Relaxed structures: AlN

Hydrostatic pressure was applied to AlN. The atoms and the lattice relaxed at each pressure.

AlN (F-43m), relaxed in LDA (ABINIT):
{"group": "F-43m", "cell": {"a": 4.333}, "sites": [["Al", "4a", 0, 0, 0], ["N", "4c", 0.25, 0.25, 0.25]]}

AlN (F-43m), relaxed in SCAN+rVV10 (VASP):
{"group": "F-43m", "cell": {"a": 4.36}, "sites": [["Al", "4a", 0, 0, 0], ["N", "4c", 0.25, 0.25, 0.25]]}

AlN (F-43m), relaxed in LAK (VASP):
{"group": "F-43m", "cell": {"a": 4.38}, "sites": [["Al", "4a", 0, 0, 0], ["N", "4c", 0.25, 0.25, 0.25]]}

AlN (F-43m), relaxed in vdW-DF-cx (SIESTA):
{"group": "F-43m", "cell": {"a": 4.397}, "sites": [["Al", "4a", 0, 0, 0], ["N", "4c", 0.25, 0.25, 0.25]]}

AlN (F-43m), at 3 GPa, relaxed in HSE06 (VASP):
{"group": "F-43m", "cell": {"a": 4.345}, "sites": [["Al", "4a", 0, 0, 0], ["N", "4c", 0.25, 0.25, 0.25]]}

AlN (F-43m), at 3 GPa, relaxed in PBEsol (GPAW):
{"group": "F-43m", "cell": {"a": 4.367}, "sites": [["Al", "4a", 0, 0, 0], ["N", "4c", 0.25, 0.25, 0.25]]}

AlN (F-43m), at 3 GPa, relaxed in LDA (ABINIT):
{"group": "F-43m", "cell": {"a": 4.313}, "sites": [["Al", "4a", 0, 0, 0], ["N", "4c", 0.25, 0.25, 0.25]]}

AlN (F-43m), at 3 GPa, relaxed in SCAN+rVV10 (VASP):
{"group": "F-43m", "cell": {"a": 4.34}, "sites": [["Al", "4a", 0, 0, 0], ["N", "4c", 0.25, 0.25, 0.25]]}

AlN (F-43m), at 3 GPa, relaxed in LAK (VASP):
{"group": "F-43m", "cell": {"a": 4.36}, "sites": [["Al", "4a", 0, 0, 0], ["N", "4c", 0.25, 0.25, 0.25]]}

AlN (F-43m), at 3 GPa, relaxed in vdW-DF-cx (SIESTA):
{"group": "F-43m", "cell": {"a": 4.375}, "sites": [["Al", "4a", 0, 0, 0], ["N", "4c", 0.25, 0.25, 0.25]]}

AlN (F-43m), at 6 GPa, relaxed in HSE06 (VASP):
{"group": "F-43m", "cell": {"a": 4.326}, "sites": [["Al", "4a", 0, 0, 0], ["N", "4c", 0.25, 0.25, 0.25]]}

AlN (F-43m), at 6 GPa, relaxed in PBEsol (GPAW):
{"group": "F-43m", "cell": {"a": 4.347}, "sites": [["Al", "4a", 0, 0, 0], ["N", "4c", 0.25, 0.25, 0.25]]}

AlN (F-43m), at 6 GPa, relaxed in LDA (ABINIT):
{"group": "F-43m", "cell": {"a": 4.294}, "sites": [["Al", "4a", 0, 0, 0], ["N", "4c", 0.25, 0.25, 0.25]]}

AlN (F-43m), at 6 GPa, relaxed in SCAN+rVV10 (VASP):
{"group": "F-43m", "cell": {"a": 4.321}, "sites": [["Al", "4a", 0, 0, 0], ["N", "4c", 0.25, 0.25, 0.25]]}

AlN (F-43m), at 6 GPa, relaxed in LAK (VASP):
{"group": "F-43m", "cell": {"a": 4.341}, "sites": [["Al", "4a", 0, 0, 0], ["N", "4c", 0.25, 0.25, 0.25]]}

AlN (F-43m), at 6 GPa, relaxed in vdW-DF-cx (SIESTA):
{"group": "F-43m", "cell": {"a": 4.354}, "sites": [["Al", "4a", 0, 0, 0], ["N", "4c", 0.25, 0.25, 0.25]]}

AlN (F-43m), at 9 GPa, relaxed in HSE06 (VASP):
{"group": "F-43m", "cell": {"a": 4.308}, "sites": [["Al", "4a", 0, 0, 0], ["N", "4c", 0.25, 0.25, 0.25]]}

AlN (F-43m), at 9 GPa, relaxed in PBEsol (GPAW):
{"group": "F-43m", "cell": {"a": 4.328}, "sites": [["Al", "4a", 0, 0, 0], ["N", "4c", 0.25, 0.25, 0.25]]}

AlN (F-43m), at 9 GPa, relaxed in r2SCAN (VASP):
{"group": "F-43m", "cell": {"a": 4.31}, "sites": [["Al", "4a", 0, 0, 0], ["N", "4c", 0.25, 0.25, 0.25]]}

AlN (F-43m), at 9 GPa, relaxed in LDA (ABINIT):
{"group": "F-43m", "cell": {"a": 4.276}, "sites": [["Al", "4a", 0, 0, 0], ["N", "4c", 0.25, 0.25, 0.25]]}

AlN (F-43m), at 9 GPa, relaxed in SCAN+rVV10 (VASP):
{"group": "F-43m", "cell": {"a": 4.303}, "sites": [["Al", "4a", 0, 0, 0], ["N", "4c", 0.25, 0.25, 0.25]]}

AlN (F-43m), at 9 GPa, relaxed in LAK (VASP):
{"group": "F-43m", "cell": {"a": 4.323}, "sites": [["Al", "4a", 0, 0, 0], ["N", "4c", 0.25, 0.25, 0.25]]}

AlN (F-43m), at 9 GPa, relaxed in vdW-DF-cx (SIESTA):
{"group": "F-43m", "cell": {"a": 4.335}, "sites": [["Al", "4a", 0, 0, 0], ["N", "4c", 0.25, 0.25, 0.25]]}

AlN (F-43m), at 12 GPa, relaxed in HSE06 (VASP):
{"group": "F-43m", "cell": {"a": 4.291}, "sites": [["Al", "4a", 0, 0, 0], ["N", "4c", 0.25, 0.25, 0.25]]}

AlN (F-43m), at 12 GPa, relaxed in PBEsol (GPAW):
{"group": "F-43m", "cell": {"a": 4.31}, "sites": [["Al", "4a", 0, 0, 0], ["N", "4c", 0.25, 0.25, 0.25]]}

AlN (F-43m), at 12 GPa, relaxed in r2SCAN (VASP):
{"group": "F-43m", "cell": {"a": 4.293}, "sites": [["Al", "4a", 0, 0, 0], ["N", "4c", 0.25, 0.25, 0.25]]}

AlN (F-43m), at 12 GPa, relaxed in LDA (ABINIT):
{"group": "F-43m", "cell": {"a": 4.259}, "sites": [["Al", "4a", 0, 0, 0], ["N", "4c", 0.25, 0.25, 0.25]]}

AlN (F-43m), at 12 GPa, relaxed in SCAN+rVV10 (VASP):
{"group": "F-43m", "cell": {"a": 4.286}, "sites": [["Al", "4a", 0, 0, 0], ["N", "4c", 0.25, 0.25, 0.25]]}

AlN (F-43m), at 12 GPa, relaxed in LAK (VASP):
{"group": "F-43m", "cell": {"a": 4.305}, "sites": [["Al", "4a", 0, 0, 0], ["N", "4c", 0.25, 0.25, 0.25]]}

AlN (F-43m), at 12 GPa, relaxed in vdW-DF-cx (SIESTA):
{"group": "F-43m", "cell": {"a": 4.317}, "sites": [["Al", "4a", 0, 0, 0], ["N", "4c", 0.25, 0.25, 0.25]]}
